Relaxed structures: P63/mcm Ti5Si3(0001) on Cmcm Al2TiO5(011)

2 cells of Ti5Si3(0001) on 2 of Al2TiO5(011), with [11-20] along [100]; the film is strained by +4.1% and −3.5% in the plane and −0.1% along its normal. The learned potential PET-MAD placed the film on the substrate, for up to three pairs of terminations. DFT then relaxed up to 6 Å on each side of the interface, with the rest of the substrate held and the rest of the film rigid, and the same atoms of each slab alone.

The interface (48 Al, 120 O, 30 Si and 74 Ti atoms), relaxed in r2SCAN+rVV10:
272
Lattice="7.1802 0 0 0 13.4145 0 0 0 48" pbc="T T F"
O 1.794 4.045 7.405
O 5.385 4.045 7.405
O 3.587 6.418 7.748
O 7.177 6.418 7.748
Ti 3.589 4.654 7.905
Ti 7.179 4.654 7.905
Al 1.795 2.239 8.134
Al 5.385 2.239 8.134
O 0 2.455 8.152
O 3.59 2.455 8.152
O 1.794 0.435 8.321
O 5.384 0.435 8.321
Al 3.589 7.832 8.821
Al 7.179 7.832 8.821
O 3.589 9.707 8.872
O 7.179 9.707 8.872
O 1.793 8.042 9.1
O 5.383 8.042 9.1
Al 1.794 9.977 9.421
Al 5.384 9.977 9.421
O 3.589 4.511 9.689
O 7.179 4.511 9.689
Ti 1.794 0.113 10.033
Ti 5.384 0.113 10.033
O 1.795 2.381 9.989
O 5.385 2.381 9.989
O 1.794 11.673 10.096
O 5.384 11.673 10.096
Al -0.001 2.61 10.226
Al 3.59 2.61 10.226
O 0 0.663 10.666
O 3.59 0.663 10.666
O 0 7.181 10.679
O 3.59 7.181 10.679
Ti 1.796 7.689 11.218
Ti 5.386 7.689 11.218
O 1.794 9.512 11.214
O 5.384 9.512 11.214
Al 0 5.22 11.352
Al 3.59 5.22 11.352
O 1.795 5.596 11.57
O 5.385 5.596 11.57
O 0 3.41 11.845
O 3.59 3.41 11.845
Al 1.795 11.203 11.982
Al 5.385 11.203 11.982
O 1.794 13.104 12.32
O 5.384 13.104 12.32
O 0 11.371 12.393
O 3.59 11.371 12.393
Al 3.589 13.339 12.723
Al 7.179 13.339 12.723
O 1.795 7.673 13.012
O 5.385 7.673 13.012
O 0 5.478 13.283
O 3.59 5.478 13.283
Al 1.795 5.852 13.528
Al 5.385 5.852 13.528
O 0 1.543 13.608
O 3.59 1.543 13.608
Ti 0 3.376 13.658
Ti 3.59 3.376 13.658
O 1.795 10.405 13.991
O 5.385 10.405 13.991
O 1.795 3.897 14.197
O 5.385 3.897 14.197
Ti 0 10.926 14.53
Ti 3.59 10.926 14.53
O 0 12.759 14.579
O 3.59 12.759 14.579
Al 1.795 8.45 14.659
Al 5.385 8.45 14.659
O 0 8.825 14.905
O 3.59 8.825 14.905
O 1.795 6.629 15.176
O 5.385 6.629 15.176
Al 0 0.966 15.411
Al 3.59 0.966 15.411
O 0 2.931 15.746
O 3.59 2.931 15.746
O 1.795 1.199 15.793
O 5.385 1.199 15.793
Al 1.795 3.164 16.129
Al 5.385 3.164 16.129
O 0 10.915 16.363
O 3.59 10.915 16.363
O 1.795 8.72 16.635
O 5.385 8.72 16.635
Al 0 9.095 16.88
Al 3.59 9.095 16.88
O 1.795 4.785 16.96
O 5.385 4.785 16.96
Ti 1.795 6.619 17.01
Ti 5.385 6.619 17.01
O 0 0.233 17.343
O 3.59 0.233 17.343
O 0 7.14 17.549
O 3.59 7.14 17.549
Ti 1.795 0.754 17.881
Ti 5.385 0.754 17.881
O 1.795 2.587 17.931
O 5.385 2.587 17.931
Al 0 11.693 18.011
Al 3.59 11.693 18.011
O 1.795 12.067 18.257
O 5.385 12.067 18.257
O 0 9.872 18.528
O 3.59 9.872 18.528
Al 1.795 4.209 18.763
Al 5.385 4.209 18.763
O 0 4.442 19.145
O 3.59 4.442 19.145
O 1.795 6.174 19.098
O 5.385 6.174 19.098
Al 0 6.407 19.48
Al 3.59 6.407 19.48
O 1.795 0.744 19.715
O 5.385 0.744 19.715
O 0 11.963 19.986
O 3.59 11.963 19.986
Al 1.795 12.337 20.232
Al 5.385 12.337 20.232
O 0 8.028 20.312
O 3.59 8.028 20.312
Ti 0 9.861 20.362
Ti 3.59 9.861 20.362
O 1.795 3.476 20.694
O 5.385 3.476 20.694
O 1.795 10.383 20.901
O 5.385 10.383 20.901
Ti 0 3.997 21.233
Ti 3.59 3.997 21.233
O 0 5.83 21.283
O 3.59 5.83 21.283
Al 1.795 1.521 21.363
Al 5.385 1.521 21.363
O 0 1.895 21.608
O 3.59 1.895 21.608
O 1.79 13.115 21.868
O 5.379 13.099 21.871
Al 0.007 7.449 22.15
Al 3.604 7.448 22.179
O 3.596 9.395 22.5
O 7.179 9.412 22.493
O 1.795 7.668 22.559
O 5.408 7.676 22.598
Al 1.796 9.59 22.897
Al 5.388 9.579 22.921
O 3.631 3.956 23.045
O 7.162 4.009 23.058
O 1.794 1.787 23.338
O 5.38 1.762 23.314
Al 7.169 2.169 23.536
Al 3.6 2.164 23.634
O 1.793 11.269 23.65
O 5.348 11.25 23.691
Ti 1.782 13.105 23.675
Ti 5.353 13.095 23.673
O 7.153 0.166 24.214
O 3.648 6.764 24.214
O 3.572 0.206 24.252
O 0 6.679 24.252
Al 3.634 4.728 24.618
Al 0.027 4.749 24.719
Ti 1.829 7.257 24.825
O 1.763 9.108 24.75
O 5.386 9.08 24.833
Ti 5.435 7.248 24.915
O 1.908 5.056 24.961
O 5.327 5.114 25.082
O 7.145 2.874 25.157
O 3.714 2.952 25.277
Al 1.746 10.775 25.447
Al 5.343 10.778 25.488
O 1.757 12.689 25.755
O 5.335 12.715 25.808
O 3.543 10.997 25.988
O 7.133 11.041 25.965
Al 7.143 12.893 26.024
Al 3.544 12.857 26.096
O 1.834 7.049 26.544
O 0.058 4.942 26.582
O 5.609 7.062 26.802
Al 1.813 5.255 26.854
Ti 0.132 2.814 26.976
Al 5.455 5.207 26.95
O 7.147 0.927 27.071
O 3.364 0.825 27.211
Ti 3.642 2.714 27.194
O 1.873 3.354 27.176
O 3.61 5.052 27.233
O 5.52 3.372 27.424
Ti 6.008 7.168 28.829
Si 0.215 0.885 28.893
Ti 2.727 0.349 29.035
Si 0.241 9.417 29.173
Ti 3.55 5.315 29.273
Ti 5.834 3.72 29.432
Si 0.713 5.304 29.439
Si 3.715 7.964 29.353
Ti 2.556 10.391 29.373
Si 4.498 11.999 29.394
Ti 7.169 11.889 29.591
Si 3.647 2.646 29.746
Ti 1.237 2.904 30.233
Ti 1.488 7.507 30.341
Ti 5.339 0.791 30.426
Ti 5.203 9.768 30.359
Si 2.933 1.212 31.63
Si 2.171 5.257 31.652
Si 6.495 7.894 31.724
Si 2.96 9.282 31.715
Ti 0.593 0.244 31.842
Ti 4.156 6.913 31.817
Ti 0.606 10.239 31.828
Ti 3.196 11.936 31.829
Si 5.85 11.96 31.834
Si 6.489 2.639 31.854
Ti 6.744 5.268 31.872
Ti 4.171 3.647 31.974
Ti 1.539 3.06 33.016
Ti 1.518 7.463 33.031
Ti 5.084 0.753 33.055
Ti 5.117 9.744 33.053
Si 3.726 2.611 34.349
Ti 6.047 3.556 34.349
Si 0.136 9.318 34.349
Ti 2.457 10.263 34.349
Ti 2.46 0.235 34.351
Si 0.135 1.179 34.351
Si 0.778 5.248 34.35
Ti 3.431 5.248 34.351
Ti 6.051 6.943 34.351
Si 3.725 7.886 34.351
Si 4.368 11.955 34.35
Ti 7.021 11.956 34.351
Ti 5.105 0.749 35.626
Ti 1.516 3.039 35.626
Ti 1.515 7.457 35.626
Ti 5.106 9.746 35.626
Ti 0.573 0.253 36.896
Si 2.9 1.177 36.866
Si 6.49 2.61 36.864
Ti 4.164 3.534 36.895
Si 2.256 5.247 36.852
Ti 6.762 5.247 36.902
Ti 4.163 6.96 36.896
Si 6.49 7.884 36.866
Si 2.9 9.318 36.864
Ti 0.574 10.241 36.895
Ti 3.172 11.954 36.902
Si 5.846 11.955 36.852
Ti 5.108 0.745 38.203
Ti 1.515 3.043 38.202
Ti 1.518 7.452 38.203
Ti 5.105 9.751 38.202
Ti 3.439 5.25 39.231
Ti 7.029 11.957 39.231
Ti 2.458 0.231 39.29
Ti 6.045 3.564 39.288
Ti 6.048 6.938 39.29
Ti 2.455 10.272 39.288
Si 0.126 1.186 39.526
Si 3.717 2.608 39.525
Si 0.806 5.249 39.505
Si 3.716 7.894 39.526
Si 0.127 9.315 39.525
Si 4.396 11.956 39.505
Ti 5.081 0.761 40.692
Ti 1.495 3.034 40.692
Ti 1.491 7.468 40.692
Ti 5.086 9.741 40.692

The strained slab of P63/mcm Ti5Si3(0001) alone (30 Si and 50 Ti atoms), relaxed in r2SCAN+rVV10:
80
Lattice="7.1802 0 0 0 13.4145 0 0 0 25.6" pbc="T T F"
Si 0.173 1.114 7.022
Si 3.763 2.702 7.024
Si 3.763 7.822 7.023
Si 0.172 9.409 7.024
Ti 2.506 0.29 7.222
Ti 6.095 3.527 7.222
Si 0.77 5.262 7.17
Ti 6.096 6.997 7.222
Ti 2.505 10.235 7.222
Si 4.36 11.969 7.17
Ti 3.446 5.262 7.27
Ti 7.037 11.969 7.27
Ti 5.128 0.8 8.168
Ti 1.536 3.016 8.168
Ti 1.538 7.507 8.168
Ti 5.126 9.724 8.168
Ti 0.597 0.244 9.627
Si 2.94 1.206 9.618
Si 6.53 2.61 9.618
Ti 4.187 3.572 9.628
Si 2.241 5.261 9.606
Ti 4.187 6.951 9.628
Si 6.53 7.913 9.618
Si 2.94 9.318 9.618
Ti 0.597 10.28 9.628
Si 5.832 11.969 9.606
Ti 6.782 5.262 9.654
Ti 3.192 11.969 9.654
Ti 5.144 0.757 10.88
Ti 1.553 3.058 10.88
Ti 1.554 7.464 10.88
Ti 5.144 9.766 10.88
Ti 2.486 0.249 12.166
Si 0.161 1.192 12.167
Si 3.752 2.624 12.165
Ti 6.073 3.569 12.165
Si 0.804 5.261 12.166
Ti 3.456 5.262 12.167
Ti 6.076 6.956 12.166
Si 3.751 7.899 12.167
Si 0.162 9.332 12.165
Ti 2.483 10.277 12.165
Si 4.394 11.969 12.166
Ti 7.047 11.969 12.167
Ti 5.131 0.763 13.442
Ti 1.542 3.052 13.442
Ti 1.541 7.47 13.442
Ti 5.132 9.759 13.442
Ti 0.599 0.266 14.712
Si 2.926 1.19 14.682
Si 6.516 2.624 14.68
Ti 4.19 3.547 14.71
Si 2.281 5.261 14.668
Ti 6.787 5.26 14.718
Ti 4.189 6.973 14.712
Si 6.516 7.897 14.682
Si 2.926 9.331 14.68
Ti 0.6 10.254 14.71
Ti 3.197 11.967 14.718
Si 5.872 11.968 14.668
Ti 5.134 0.758 16.018
Ti 1.541 3.057 16.018
Ti 1.544 7.466 16.018
Ti 5.131 9.764 16.018
Ti 3.465 5.264 17.047
Ti 7.055 11.971 17.047
Ti 2.483 0.244 17.105
Ti 6.071 3.578 17.103
Ti 6.074 6.951 17.105
Ti 2.481 10.285 17.103
Si 0.152 1.2 17.342
Si 3.743 2.621 17.34
Si 0.832 5.262 17.321
Si 3.742 7.907 17.342
Si 0.152 9.328 17.34
Si 4.422 11.969 17.321
Ti 5.107 0.774 18.508
Ti 1.521 3.047 18.508
Ti 1.517 7.482 18.508
Ti 5.111 9.754 18.508
